Relaxed crystal structures

K2CdP2O7 (C2/c), relaxed in r2SCAN:
{"group": "C2/c", "cell": {"a": 9.766, "b": 5.56, "c": 13.668, "beta": 116.32}, "sites": [["Cd", "4a", 0, 0, 0], ["K", "8f", 0.7685, -0.0429, 0.168], ["P", "8f", 0.4072, -0.0331, 0.13], ["O", "4e", 0.5, 0.0944, 0.25], ["O", "8f", 0.2475, -0.0724, 0.1213], ["O", "8f", 0.4158, 0.1539, 0.0532], ["O", "8f", 0.4896, 0.7315, 0.1347]]}

Rb2SrP2O7 (C2/c), relaxed in r2SCAN:
{"group": "C2/c", "cell": {"a": 10.293, "b": 5.883, "c": 14.368, "beta": 116.26}, "sites": [["Sr", "4a", 0, 0, 0], ["Rb", "8f", 0.7676, -0.0318, 0.1665], ["P", "8f", 0.4121, -0.0244, 0.1352], ["O", "4e", 0.5, 0.0925, 0.25], ["O", "8f", 0.2585, -0.056, 0.1233], ["O", "8f", 0.4248, 0.1555, 0.0643], ["O", "8f", 0.4867, 0.7522, 0.1358]]}

Na2SbO(PO4) (P4/nmm), relaxed in r2SCAN:
{"group": "P4/nmm", "origin": 2, "cell": {"a": 6.947, "c": 5.286}, "sites": [["Na", "4e", 0, 0, 0.5], ["Sb", "2c", 0.25, 0.25, 0.1077], ["P", "2a", 0.75, 0.25, 0], ["O", "8i", 0.25, 0.5735, 0.1777], ["O", "2c", 0.25, 0.25, 0.4659]]}

K2SbO(PO4) (P4/nmm), relaxed in r2SCAN:
{"group": "P4/nmm", "origin": 2, "cell": {"a": 7.123, "c": 6.011}, "sites": [["K", "4e", 0, 0, 0.5], ["Sb", "2c", 0.25, 0.25, 0.0976], ["P", "2a", 0.75, 0.25, 0], ["O", "8i", 0.25, 0.5749, 0.1532], ["O", "2c", 0.25, 0.25, 0.4079]]}

Li2SbO(PO4) (P4/ncc), relaxed in r2SCAN:
{"group": "P4/ncc", "origin": 2, "cell": {"a": 6.621, "c": 10.499}, "sites": [["Li", "8f", -0.0409, 1.0409, 0.25], ["Sb", "4c", 0.25, 0.25, 0.055], ["P", "4b", 0.75, 0.25, 0], ["O", "4c", 0.25, 0.25, 0.2363], ["O", "16g", 0.0819, 0.6691, 0.4124]]}

K2P2O5 (P-1), relaxed in r2SCAN:
{"group": "P-1", "cell": {"a": 6.841, "b": 8.129, "c": 6.664, "alpha": 93.2, "beta": 117.32, "gamma": 69.44}, "sites": [["K", "2i", 0.5299, 0.1294, 0.2709], ["K", "2i", 0.3193, 0.4299, 0.6724], ["P", "2i", 0.9503, 0.2112, 0.1288], ["P", "2i", 0.0466, 0.8194, 0.2004], ["O", "2i", 0.0948, 0.0065, 0.2559], ["O", "2i", 0.1021, 0.3104, 0.2726], ["O", "2i", 0.2653, 0.6851, 0.3821], ["O", "2i", 0.6983, 0.2741, 0.0831], ["O", "2i", 0.8077, 0.8432, 0.1721]]}

K2HgP2O7 (C2/c), relaxed in r2SCAN:
{"group": "C2/c", "cell": {"a": 9.83, "b": 5.647, "c": 13.628, "beta": 115.59}, "sites": [["Hg", "4a", 0, 0, 0], ["K", "8f", 0.769, -0.0613, 0.1675], ["P", "8f", 0.4049, -0.0509, 0.1313], ["O", "4e", 0.5, 0.0761, 0.25], ["O", "8f", 0.2501, -0.0966, 0.1284], ["O", "8f", 0.406, 0.1306, 0.0512], ["O", "8f", 0.4904, 0.7185, 0.1365]]}

Cs2CdP2O7 (C2/c), relaxed in r2SCAN:
{"group": "C2/c", "cell": {"a": 10.184, "b": 5.903, "c": 14.183, "beta": 117.6}, "sites": [["Cd", "4a", 0, 0, 0], ["Cs", "8f", 0.7768, -0.0265, 0.1721], ["P", "8f", 0.4137, -0.0201, 0.1261], ["O", "4e", 0.5, 0.0632, 0.25], ["O", "8f", 0.2523, -0.0401, 0.1027], ["O", "8f", 0.4447, 0.1732, 0.069], ["O", "8f", 0.4822, 0.7535, 0.1209]]}

K3WO3(PO4) (C2/m), relaxed in r2SCAN:
{"group": "C2/m", "cell": {"a": 13.984, "b": 5.904, "c": 9.692, "beta": 111.79}, "sites": [["K", "4i", 0.0656, 0, 0.3972], ["K", "4i", 0.1326, 0, 0.0426], ["K", "4i", 0.286, 0, 0.7366], ["W", "4i", 0.4507, 0, 0.1978], ["P", "4i", 0.3556, 0, 0.4089], ["O", "4i", 0.2397, 0, 0.36], ["O", "4i", 0.3337, 0, 0.0416], ["O", "4i", 0.4089, 0, 0.5773], ["O", "8j", 0.0159, 0.2643, 0.1628], ["O", "8j", 0.1067, 0.2964, 0.6634]]}

K3WO3(PO4) (P3m1), relaxed in r2SCAN:
{"group": "P3m1", "cell": {"a": 5.543, "c": 7.345}, "sites": [["W", "1a", 0, 0, 0], ["K", "1a", 0, 0, 0.4761], ["K", "1b", "1/3", "2/3", 0.1758], ["K", "1c", "2/3", "1/3", 0.8343], ["P", "1b", "1/3", "2/3", 0.7259], ["O", "1b", "1/3", "2/3", 0.5202], ["O", "3d", 0.1798, 0.8202, 0.7977], ["O", "3d", 0.8402, 0.1598, 0.1148]]}
